Relaxed structures: amorphous SiO2/HfO2 with an oxide layer of 75% Ge and 25% Ag

Each slab has the added oxide between SiO2 below and HfO2 above. Learned potentials melted, quenched and relaxed it. DFT then relaxed only its middle, for up to 12 steps.

A slab (Ag2Ge6Hf24O109Si24), relaxed in r2SCAN:
165
Lattice="10.5 0 0 0 10.5 0 0 0 29" pbc="T T F"
O 4.412 6.795 5.287
O 7.144 5.593 5.388
O 6.762 8.245 5.426
O 9.366 8.758 5.435
O 7.743 0.365 5.621
O 1.712 7.989 5.617
O 1.966 5.513 5.823
Si 6.051 6.814 5.802
O 9.973 4.476 5.869
Si 2.872 6.86 6.008
Si 7.913 9.271 6.016
O 7.751 3.126 6.166
Si 8.308 4.665 6.192
O 5.55 1.588 6.297
Si 0.274 8.526 6.255
Si 7.18 1.645 6.496
Si 0.908 4.649 6.729
O 0.64 10.018 6.746
O 3.124 0.401 6.847
O 1.903 3.441 7.252
Si 4.538 0.977 7.415
O 5.881 6.712 7.414
O 10.245 7.582 7.455
O 8.402 5.485 7.589
O 3.268 7.054 7.585
Si 1.796 0.036 7.717
O 7.734 9.245 7.664
O 4.245 4.676 7.79
O 7.498 1.3 8.074
O 0.429 5.288 8.161
Si 4.544 6.226 8.172
Si 9.655 6.299 8.24
Si 3.195 3.532 8.264
O 5.365 10.351 8.265
O 4.045 2.17 8.372
O 1.057 1.199 8.612
Si 6.973 10.341 8.623
O 2.264 9.379 8.763
O 4.911 6.636 9.706
O 2.662 3.9 9.759
O 9.457 6.593 9.773
Si 0.359 1.052 10.147
O 7.1 9.968 10.133
Ag 1.975 6.462 10.219
O 3.816 0.241 10.439
Si 2.568 9.661 10.367
O 9.324 0.62 10.554
O 0.472 2.574 10.66
O 1.258 10.47 10.925
Si 1.84 3.329 11.064
O 7.314 6.548 11.173
Si 5.684 6.758 11.164
Si 8.874 7.023 11.213
O 2.711 8.296 11.166
Si 8.305 10.024 11.214
O 9.062 8.619 11.285
O 5.372 2.749 11.632
Ge 4.236 1.38 11.708
O 1.376 4.681 11.808
O 5.513 8.234 11.847
O 2.733 2.277 11.898
O 4.986 5.493 11.918
O 9.863 6.471 12.35
Si 5.321 4.068 12.65
O 7.401 10.143 12.559
O 4.834 0.199 12.871
Si 5.926 9.47 12.882
Ge 0.452 5.361 13.16
O 6.767 4.33 13.341
Ag 2.832 8.109 13.338
O 4.12 3.751 13.685
O 9.78 4.332 13.892
O 1.758 5.817 14.172
O 5.964 8.807 14.34
O 2.356 1.953 14.729
Ge 7.04 5.199 14.86
Si 3.615 2.955 15.005
O 10.018 1.993 15.122
O 5.475 5.981 15.113
O 8.102 6.511 15.28
O 4.894 2.049 15.42
O 1.022 10.111 15.358
Ge 9.479 3.621 15.458
O 3.597 7.812 15.504
Ge 5.332 7.714 15.551
Ge 1.024 1.334 15.687
O 7.684 3.735 15.711
O 0.903 7.498 15.934
O 3.073 4.076 16.044
Hf 2.444 6.222 16.049
O 7.156 0.535 16.154
Si 0.442 8.956 16.365
Si 5.771 1.248 16.521
O 9.329 9.049 16.601
O 9.807 4.404 16.958
O 6.181 8.085 17.023
Hf 8.083 7.299 17.201
O 4.92 0.114 17.329
O 1.219 1.564 17.409
O 6.256 2.425 17.62
O 1.61 5.49 17.719
O 9.03 1.933 17.813
O 7.166 5.552 17.833
O 4.178 5.664 17.809
Hf 8.114 0.134 17.91
O 1.062 9.279 17.855
O 3.56 2.064 18.109
Hf 8.011 3.68 18.052
Hf 2.996 3.983 18.199
Hf 2.899 0.033 18.359
O 9.546 6.871 18.549
O 3.702 8.687 18.544
O 8.004 8.777 18.692
Hf 0.102 1.947 19.219
Hf 0.288 5.453 19.228
Hf 5.587 5.491 19.21
Hf 5.466 9.126 19.17
O 9.619 0.147 19.368
Hf 5.19 2.017 19.377
Hf 10.269 8.703 19.351
O 6.759 0.44 19.485
O 9.482 3.837 19.455
O 1.516 3.685 19.626
O 6.779 3.752 19.724
O 4.302 3.894 19.685
O 1.579 0.509 19.791
O 1.167 7.264 19.836
O 6.187 7.296 19.784
O 4.25 0.273 19.851
O 0.267 2.043 21.382
O 5.513 2.044 21.406
O 0.266 5.542 21.382
O 5.512 5.543 21.405
O 0.265 9.042 21.382
O 5.512 9.043 21.406
O 2.795 2.036 21.591
O 8.04 2.045 21.59
O 2.794 5.538 21.588
O 8.039 5.543 21.59
O 2.795 9.039 21.591
O 8.037 9.044 21.592
Hf 1.681 0.288 21.87
Hf 6.925 0.294 21.887
Hf 1.68 3.787 21.867
Hf 6.925 3.793 21.888
Hf 1.68 7.288 21.867
Hf 6.925 7.292 21.887
Hf 4.26 2.037 22.989
Hf 9.517 2.042 22.97
Hf 4.259 5.537 22.987
Hf 9.517 5.541 22.969
Hf 4.261 9.037 22.989
Hf 9.516 9.042 22.97
O 0.308 0.292 23.337
O 0.311 3.789 23.338
O 0.309 7.293 23.336
O 3.112 0.287 23.41
O 5.555 0.291 23.361
O 8.369 0.295 23.404
O 3.112 3.788 23.405
O 5.556 3.791 23.363
O 8.371 3.794 23.406
O 3.112 7.287 23.405
O 5.556 7.289 23.362
O 8.37 7.292 23.404

A slab (Ag2Ge6Hf24O109Si24), relaxed in r2SCAN:
165
Lattice="10.5 0 0 0 10.5 0 0 0 29" pbc="T T F"
O 4.008 6.889 5.266
O 0.987 2.714 5.404
O 1.86 5.415 5.392
O 1.375 8.033 5.45
O 0.278 0.039 5.596
O 5.607 4.732 5.636
O 6.736 7.254 5.651
O 9.162 8.438 5.804
Si 2.464 6.873 5.862
O 5.872 1.86 5.987
Si 0.933 4.253 6.025
Si 5.41 6.345 5.96
O 9.908 4.815 6.131
Si 0.179 8.973 6.103
O 6.916 9.828 6.249
Si 1.073 1.298 6.255
Si 7.649 8.38 6.441
O 2.594 0.757 6.477
Si 6.163 3.413 6.453
O 7.766 3.491 6.472
Si 6.219 0.589 6.984
Si 8.824 4.387 7.271
O 2.664 7.051 7.482
O 1.383 4.031 7.555
O 5.21 6.527 7.559
O 4.829 0.07 7.68
O 0.377 8.959 7.701
O 0.527 1.597 7.785
Si 3.307 0.58 7.932
O 5.564 3.476 7.954
O 8.032 5.595 7.951
O 7.292 1.156 8.096
O 7.77 8.082 8.052
Si 3.836 6.4 8.409
Si 0.557 3.048 8.534
O 9.531 3.603 8.512
O 3.46 4.846 8.532
O 3.392 2.081 8.554
Si 4.21 3.451 8.818
O 2.446 10.055 8.894
Si 7.897 6.801 9.03
Si 1.123 9.149 9.108
Si 7.553 1.206 9.757
O 4.027 7.146 9.79
O 1.241 7.661 9.794
O 1.188 3.211 9.998
O 6.642 6.625 10.047
O 9.215 6.888 9.95
O 0.267 9.99 10.203
O 7.067 10.229 10.274
O 6.628 2.358 10.435
O 4.361 3.345 10.4
O 8.929 1.615 10.59
Si 0.098 7.013 10.778
Si 5.262 6.985 10.824
O 4.896 0.709 11.314
Si 5.252 2.302 11.267
O 0.503 5.514 11.266
Si 1.085 3.996 11.421
O 5.354 8.476 11.454
Si 5.987 9.967 11.463
O 4.839 5.758 11.794
Si 0.379 9.696 11.801
O 10.419 8.123 11.981
O 2.545 4.138 12.114
Si 9.401 1.808 12.178
O 0.089 2.992 12.27
O 1.93 9.876 12.281
Si 4.099 4.497 12.541
O 10.009 0.331 12.563
O 5.057 3.136 12.649
O 6.777 10.064 12.87
O 8.392 2.22 13.389
O 4.32 0.13 13.858
Ge 2.647 10.059 13.854
O 4.01 5.026 14.052
Ge 5.89 9.974 14.381
O 2.543 8.547 14.714
O 1.873 0.825 14.8
Ag 0.426 2.746 14.831
O 5.604 8.372 15.02
O 6.89 0.403 15.446
Hf 7.793 2.168 15.38
O 1.602 4.737 15.46
Ge 3.347 4.627 15.588
O 9.522 5.761 15.877
Hf 3.944 8.065 16.014
O 3.72 2.99 16.124
O 6.376 3.157 16.144
O 4.011 6.023 16.425
Hf 2.833 1.178 16.547
O 9.328 2.64 16.573
Ge 0.522 5.597 16.624
O 4.057 10.095 16.606
Ag 8.167 7.129 16.697
O 1.461 6.928 17.306
O 1.213 1.104 17.727
Hf 5.31 3.029 17.873
O 7.202 8.569 17.931
O 0.495 4.347 17.97
O 4.383 8.061 18.023
O 10.111 8.895 18.026
O 6.44 1.214 18.159
O 5.97 4.923 18.192
O 3.905 1.535 18.265
Ge 9.717 3.007 18.372
O 3.446 4.252 18.44
Hf 5.706 9.768 18.361
Hf 4.293 6.094 18.618
Ge 0.137 10.484 18.668
O 9.305 1.227 18.753
O 8.098 3.396 19.034
Hf 1.284 7.767 19.157
O 1.862 9.765 19.307
Hf 8.576 8.392 19.532
O 7.966 6.53 19.59
O 2.552 6.327 19.723
Hf 1.801 4.334 19.761
Hf 3.024 0.83 19.864
Hf 7.447 1.461 19.915
Hf 7.007 4.95 19.945
O 7.276 9.984 19.944
O 0.01 3.208 20.034
O 5.854 2.919 20.089
O 10.393 6.834 20.057
O 4.699 10.164 20.072
O 5.375 6.266 20.232
O 10.054 9.825 20.242
O 2.496 2.664 20.262
O 3.634 1.214 21.773
O 8.884 1.218 21.762
O 3.634 4.714 21.774
O 8.888 4.72 21.759
O 3.63 8.221 21.774
O 8.884 8.228 21.759
O 0.916 1.219 21.965
O 6.162 1.216 21.967
O 0.916 4.716 21.961
O 6.162 4.719 21.96
O 0.913 8.22 21.966
O 6.16 8.219 21.961
Hf 10.301 2.966 22.244
Hf 10.303 6.468 22.243
Hf 10.3 9.97 22.247
Hf 5.049 2.967 22.254
Hf 5.048 6.468 22.254
Hf 5.045 9.967 22.257
Hf 7.639 1.216 23.35
Hf 7.638 4.719 23.344
Hf 7.637 8.219 23.346
Hf 2.385 1.215 23.359
Hf 2.385 4.713 23.357
Hf 2.384 8.217 23.36
O 3.682 2.963 23.73
O 8.932 2.969 23.715
O 3.683 6.466 23.73
O 8.935 6.471 23.712
O 3.681 9.966 23.735
O 8.933 9.97 23.722
O 1.238 2.968 23.781
O 6.493 2.971 23.775
O 1.24 6.465 23.775
O 6.494 6.47 23.774
O 1.238 9.969 23.781
O 6.492 9.966 23.779

A slab (Ag2Ge6Hf24O109Si24), relaxed in r2SCAN:
165
Lattice="10.5 0 0 0 10.5 0 0 0 29" pbc="T T F"
O 7.545 0.778 5.193
O 10.329 0.141 5.309
O 1.851 8.677 5.421
O 4.796 1.503 5.537
O 2.401 5.958 5.639
O 2.276 0.732 5.687
O 6.737 3.185 5.705
Si 8.825 0.057 5.922
O 4.416 7.71 5.922
O 8.548 8.969 5.917
Si 6.364 1.635 5.95
Si 1.202 10.078 6.014
O 6.147 5.694 6.117
Si 2.773 7.508 6.074
O 2.776 3.269 6.197
Si 3.366 1.736 6.304
Si 2.027 4.667 6.607
O 0.393 4.509 6.653
Si 6.69 4.343 6.817
O 9.346 6.672 6.858
Si 5.548 6.995 6.878
Si 8.456 7.984 7.182
O 8.212 4.478 7.36
O 6.854 7.806 7.391
O 8.913 0.657 7.454
O 6.475 1.238 7.532
Si 9.656 5.201 7.469
O 0.888 9.844 7.605
O 2.497 7.604 7.674
O 3.584 1.217 7.819
O 5.593 3.934 7.96
O 2.55 5.073 8.095
O 4.798 6.534 8.239
Si 7.773 1.135 8.516
O 9.142 8.653 8.487
Si 3.217 6.475 8.585
Si 0.05 9.358 8.907
O 10.115 5.268 9.016
O 8.313 2.5 9.195
Si 3.852 1.355 9.409
Si 5.415 3.754 9.547
O 7.291 0.237 9.782
O 5.249 2.143 9.753
O 0.891 8.261 9.786
O 10.139 10.493 10.005
O 4.072 4.386 10.13
O 3.086 6.748 10.146
O 3.943 10.389 10.071
O 2.736 2.168 10.255
O 6.752 4.311 10.274
Si 10.475 4.91 10.541
Si 7.97 3.291 10.571
O 1.412 4.253 10.698
Si 2.872 3.633 10.979
O 9.279 4.001 11.145
Si 0.69 7.695 11.305
Si 7.169 0.629 11.363
O 10.475 6.267 11.385
Si 3.52 7.154 11.647
O 4.517 8.448 11.64
Si 4.311 10.052 11.614
Si 9.932 10.218 11.616
O 7.432 2.221 11.676
O 5.762 0.174 11.992
O 10.149 8.676 12.016
O 8.419 10.456 12.107
O 2.065 7.67 12.184
O 0.584 0.585 12.311
O 3.261 3.715 12.519
O 4.338 6.105 12.514
O 3.177 0.04 12.645
Si 1.747 0.234 13.388
O 5.987 3.962 13.401
Ag 5.91 7.895 13.55
Ge 4.379 4.649 13.674
O 9.476 2.689 13.99
Hf 7.535 3.183 14.322
O 1.275 9.446 14.274
O 1.752 1.518 14.361
Ag 10.236 5.864 14.686
O 1.818 6.317 14.778
O 6.613 1.45 14.975
Ge 0.383 2.424 14.966
O 3.666 3.499 15
O 8.292 5.07 14.985
Ge 2.125 8.024 15.034
O 3.775 8.483 14.958
O 4.529 5.791 15.117
O 8.906 10.189 15.277
O 6.334 9.014 15.423
O 0.953 3.846 15.819
Ge 7.272 10.446 15.825
Hf 4.961 2.569 16.226
O 6.741 3.615 16.209
Hf 2.83 5.059 16.331
Hf 5.061 7.671 16.389
O 10.409 1.636 16.485
O 1.257 8.323 16.549
Ge 7.55 5.169 16.593
Hf 10.49 9.986 16.557
O 6.616 6.523 16.986
O 4.416 1.021 17.127
O 3.355 6.827 17.207
O 7.043 0.309 17.52
O 4.193 3.93 17.538
Hf 0.056 3.412 17.794
O 1.378 5.055 17.832
O 8.635 4.59 17.85
O 4.59 8.934 17.92
O 9.302 9.449 17.908
O 1.508 10.302 17.98
Hf 2.561 8.518 18.335
O 9.074 2.133 18.8
O 1.391 2.534 18.752
Hf 5.02 0.285 18.921
O 6.333 2.402 19.113
Hf 8.447 0.201 19.174
O 1.586 7.246 19.4
Hf 4.658 3.576 19.582
Hf 7.921 3.592 19.59
Ge 1.433 5.531 19.583
Hf 1.647 0.869 19.684
O 3.764 1.8 19.65
O 10.36 4.729 19.911
O 3.17 9.905 19.869
O 3.03 4.839 20.03
O 6.404 4.771 20.012
O 6.667 10.245 20.008
O 10.278 0.112 20.093
O 1.391 3.43 21.705
O 4.892 3.43 21.702
O 8.395 3.432 21.7
O 1.384 8.681 21.697
O 4.893 8.68 21.697
O 8.403 8.682 21.697
O 1.391 0.709 21.892
O 4.893 0.705 21.893
O 8.394 0.708 21.889
O 1.39 5.956 21.893
O 4.891 5.955 21.894
O 8.392 5.958 21.889
Hf 3.139 4.841 22.187
Hf 6.642 4.842 22.184
Hf 10.14 4.839 22.185
Hf 3.14 10.094 22.181
Hf 6.645 10.093 22.179
Hf 10.143 10.089 22.183
Hf 1.391 2.175 23.287
Hf 4.893 2.177 23.284
Hf 8.394 2.175 23.282
Hf 1.389 7.428 23.282
Hf 4.892 7.427 23.281
Hf 8.394 7.427 23.28
O 3.138 8.721 23.649
O 6.645 8.72 23.649
O 3.142 1.029 23.708
O 6.643 1.028 23.707
O 10.142 1.024 23.71
O 3.142 3.47 23.66
O 6.644 3.469 23.655
O 10.138 3.467 23.659
O 3.14 6.281 23.709
O 6.642 6.28 23.708
O 10.139 6.276 23.709
O 10.143 8.719 23.66

A slab (Ag2Ge6Hf24O109Si24), relaxed in r2SCAN:
165
Lattice="10.5 0 0 0 10.5 0 0 0 29" pbc="T T F"
O 3.939 5.173 5.336
O 6.318 6.711 5.313
O 8.316 8.392 5.492
O 9.181 1.003 5.633
O 1.421 1.264 5.567
O 1.202 4.577 5.631
O 3.978 0.631 5.768
O 8.992 4.563 5.83
O 10.44 6.802 5.839
O 5.67 9.144 5.8
O 0.269 9.429 5.768
O 6.534 1.057 5.992
Si 5.37 5.598 6.005
Si 6.825 8.054 6.074
Si 0.126 0.5 6.151
O 6.305 4.277 6.161
Si 2.709 4.539 6.224
Si 9.786 8.22 6.198
Si 10.389 5.257 6.312
Si 5.329 0.082 6.442
Si 2.78 1.459 6.436
O 3.137 3.019 6.521
Si 7.97 1.132 6.715
Si 7.769 4.099 6.819
O 8.038 2.604 7.35
O 4.993 6.322 7.405
O 2.613 5.385 7.608
O 7.034 8.044 7.703
O 0.086 0.824 7.763
O 9.595 8.329 7.813
O 8.042 10.459 7.826
O 2.591 0.856 7.937
O 10.423 5.112 7.947
O 5.168 0.045 8.065
O 7.86 4.992 8.169
Si 3.793 6.082 8.448
Si 8.206 8.943 8.392
Si 1.27 0.757 8.864
Si 9.235 4.966 9.039
O 1.228 2.317 9.255
O 3.36 7.421 9.26
Si 4.672 0.645 9.517
O 3.97 2.149 9.524
O 4.254 4.904 9.511
O 7.979 8.951 9.949
O 8.964 6.217 10.04
O 9.958 3.923 10.112
O 3.742 9.947 10.142
O 1.021 10.361 10.151
Si 3.855 3.568 10.337
Si 0.846 3.167 10.526
O 5.883 0.947 10.582
Si 3.609 8.374 10.58
O 2.313 3.843 10.915
O 5.035 7.92 11.186
O 9.29 0.113 11.434
O 5.045 3.36 11.482
Si 8.43 9.268 11.458
Si 0.36 0.445 11.552
Si 8.747 6.512 11.61
O 0.529 2.061 11.699
O 2.447 8.118 11.697
Si 5.867 1.936 11.895
O 9.345 8 11.913
O 7.134 6.585 11.965
O 7.41 2.246 12.332
Si 6.16 7.853 12.324
O 7.062 9.21 12.328
O 9.418 5.38 12.504
O 1.105 10.278 12.783
O 5.105 1.376 13.169
Ag 5.773 4.842 13.258
Ge 1.883 8.771 13.257
Si 8.176 1.951 13.773
O 5.484 7.523 13.761
O 9.436 2.986 13.897
O 8.787 0.489 13.995
Ge 9.324 4.735 14.129
O 3.307 9.27 14.142
Ag 1.292 2.534 14.173
O 0.706 8.07 14.31
O 7.04 2.385 14.904
O 7.795 4.997 14.884
O 0.257 5.167 14.928
Ge 4.736 8.651 14.914
Hf 5.217 1.321 15.18
O 3.294 1.807 15.189
O 5.797 9.97 15.174
Hf 9.759 9.864 15.387
O 0.999 0.393 15.464
O 4.944 4.696 15.452
O 2.626 6.311 15.61
O 8.587 8.256 15.558
Hf 0.755 6.779 16.063
Hf 6.688 4.04 16.308
Ge 4.158 6.009 16.335
Ge 2.398 0.846 16.369
O 4.633 7.768 16.425
O 8.758 0.42 16.715
O 0.579 8.661 16.944
O 5.608 2.264 17.013
O 9.397 6.216 17.048
O 3.611 10.252 17.026
O 6.419 6.048 17.066
Hf 7.825 7.537 17.209
O 1.839 1.957 17.565
O 6.526 9.2 17.843
O 4.055 5.527 18.02
O 1.181 5.843 17.985
Ge 7.975 10.282 18.136
O 7.2 3.892 18.244
O 8.99 8.906 18.49
Hf 4.467 9.182 18.575
Hf 9.71 5.683 18.928
O 2.61 8.304 18.933
Hf 0.668 9.042 18.938
Hf 6.032 2.187 19.034
Hf 6.071 5.622 19.123
O 7.89 6.5 19.124
O 7.672 1.098 19.172
Hf 1.078 2.441 19.267
Hf 2.564 5.804 19.374
O 4.872 0.442 19.511
O 0.323 0.462 19.529
O 10.119 3.802 19.563
O 2.381 3.911 19.614
O 5.018 7.35 19.613
O 0.015 7.311 19.743
O 5.17 3.897 19.75
O 1.133 2.157 21.304
O 6.384 2.158 21.306
O 1.134 5.667 21.302
O 6.384 5.663 21.306
O 1.135 9.164 21.303
O 6.384 9.164 21.306
O 3.856 2.167 21.5
O 9.106 2.168 21.5
O 3.857 5.667 21.501
O 9.105 5.667 21.498
O 3.856 9.166 21.499
O 9.108 9.165 21.499
Hf 4.972 0.416 21.789
Hf 10.222 0.417 21.787
Hf 4.971 3.917 21.793
Hf 10.219 3.918 21.789
Hf 4.971 7.418 21.79
Hf 10.222 7.417 21.787
Hf 2.386 2.164 22.889
Hf 7.636 2.164 22.89
Hf 2.385 5.666 22.888
Hf 7.636 5.666 22.891
Hf 2.386 9.165 22.888
Hf 7.638 9.165 22.89
O 1.092 0.416 23.26
O 3.533 0.416 23.313
O 6.344 0.417 23.262
O 8.784 0.415 23.313
O 1.093 3.918 23.258
O 3.533 3.916 23.316
O 6.343 3.916 23.264
O 8.784 3.917 23.316
O 1.092 7.418 23.26
O 3.533 7.416 23.314
O 6.343 7.42 23.262
O 8.785 7.414 23.314

A slab (Ag2Ge6Hf24O109Si24), relaxed in r2SCAN:
165
Lattice="10.5 0 0 0 10.5 0 0 0 29" pbc="T T F"
O 1.486 5.811 5.135
O 1.448 0.438 5.429
O 2.027 2.975 5.391
O 0.643 8.482 5.492
O 9.312 0.175 5.81
O 3.98 1.221 5.807
Si 1.259 4.335 5.849
O 10.128 4.132 5.888
O 6.756 0.891 5.972
Si 1.515 7.2 6.044
Si 2.407 1.551 6.125
O 5.111 9.277 6.053
Si 0.287 9.986 6.051
O 3.102 7.544 6.258
Si 5.26 0.381 6.377
Si 8.188 0.898 6.784
Si 4.492 8.036 6.936
O 8.543 2.497 7.111
Si 9.067 4.085 7.144
O 7.865 5.227 7.065
O 5.612 6.841 7.132
O 1.867 4.511 7.352
O 0.76 6.857 7.451
O 0.387 9.993 7.674
O 2.063 1.444 7.755
Si 6.961 6.324 7.93
O 5.217 0.581 7.978
O 8.077 10.421 8.129
Si 0.943 5.465 8.272
O 10.018 4.666 8.395
O 7.754 7.709 8.363
O 4.125 8.691 8.393
Si 0.948 0.635 8.676
O 10.284 1.734 9.108
Si 7.753 9.168 9.098
Si 4.861 9.972 9.086
O 6.586 5.463 9.277
O 1.579 5.701 9.705
O 6.277 9.417 9.671
O 1.59 0.116 10.037
O 8.21 3.451 10.026
Si 9.679 2.692 10.303
O 8.801 9.195 10.337
O 4.118 10.303 10.437
Si 6.922 4.393 10.462
O 0.405 3.627 10.824
O 5.499 3.602 10.806
Si 2.787 0.384 11.092
Si 1.462 4.838 11.076
O 3.19 1.94 11.256
O 2.998 4.41 11.445
O 9.332 1.688 11.509
Si 4.101 3.235 11.628
O 7.406 5.256 11.772
Si 8.822 9.202 11.956
O 0.878 5.832 12.188
O 8.294 7.742 12.436
O 2.384 10.085 12.43
O 10.306 9.517 12.502
O 7.876 10.369 12.613
Si 8.459 1.392 12.827
O 7.268 2.516 12.9
Si 7.532 6.398 12.898
O 4.548 2.965 13.182
O 6.032 6.862 13.371
Si 1.176 9.508 13.374
O 1.326 8.014 13.948
Hf 1.426 5.928 14.043
O 9.422 1.463 14.098
Ge 6.057 3.008 14.058
O 1.139 3.882 14.099
O 3.384 5.81 14.083
O 8.324 5.89 14.235
Ge 5.015 6.003 14.523
O 1.219 0.07 14.658
O 5.963 4.562 14.861
Hf 0.198 2.591 15.08
Ag 7.616 7.971 15.325
O 6.533 2.027 15.434
O 4.327 0.391 15.531
O 9.214 3.772 15.62
Si 9.062 5.371 15.64
O 0.032 6.056 15.565
O 4.969 7.083 15.916
Ag 0.075 8.344 16.116
Hf 2.486 0.157 16.225
Ge 5.886 0.613 16.2
O 2.709 8.669 16.217
O 6.964 9.742 16.351
O 1.627 2.08 16.503
Si 3.646 7.486 16.784
O 8.19 6.013 16.867
O 2.798 6.154 17.152
O 6.174 1.043 17.926
O 9.329 8.431 18.015
O 1.218 10.407 17.997
O 3.542 0.815 18.11
O 3.972 3.794 18.087
O 8.786 0.794 18.22
O 9.133 3.815 18.219
O 4.132 8.117 18.195
Hf 2.438 2.609 18.337
O 6.609 4.348 18.313
Hf 7.632 9.514 18.323
O 1.385 4.38 18.419
O 6.801 7.6 18.435
Ge 7.44 5.92 18.527
Hf 7.635 2.547 18.57
O 1.467 7.742 18.689
Ge 2.099 5.981 18.803
Ge 2.061 9.351 19.114
Hf 10.097 0.658 19.75
Hf 4.842 0.837 19.658
O 0.802 2.266 19.652
Hf 10.266 4.097 19.727
Hf 4.968 4.196 19.709
Hf 10.077 7.748 19.741
O 6.043 9.643 19.749
Hf 5.179 7.772 19.803
O 8.679 6.035 19.861
O 6.087 2.459 19.976
O 3.428 5.947 20.021
O 0.666 5.976 20.035
O 6.007 5.957 20.023
O 3.483 2.448 20.217
O 3.445 9.534 20.184
O 8.681 9.462 20.213
O 8.766 2.4 20.26
O 0.728 9.493 20.31
O 4.56 0.717 21.849
O 9.806 0.727 21.837
O 4.564 4.22 21.847
O 9.808 4.224 21.841
O 9.811 7.721 21.842
O 4.564 7.712 21.852
O 2.033 0.712 22.033
O 7.279 0.727 22.041
O 2.033 4.212 22.035
O 7.281 4.229 22.046
O 2.037 7.711 22.04
O 7.282 7.724 22.044
Hf 3.149 2.464 22.327
Hf 8.395 2.476 22.326
Hf 3.151 5.96 22.33
Hf 8.397 5.976 22.33
Hf 3.15 9.463 22.332
Hf 8.394 9.476 22.324
Hf 0.559 0.715 23.421
Hf 5.811 0.722 23.435
Hf 0.561 4.212 23.425
Hf 5.81 4.222 23.437
Hf 0.562 7.713 23.426
Hf 5.812 7.72 23.439
O 1.709 2.461 23.848
O 4.517 2.472 23.804
O 9.767 2.472 23.797
O 1.706 5.96 23.849
O 4.514 5.964 23.812
O 9.765 5.97 23.803
O 1.704 9.462 23.849
O 4.513 9.469 23.811
O 9.764 9.476 23.796
O 6.96 2.473 23.857
O 6.959 5.976 23.863
O 6.956 9.473 23.854
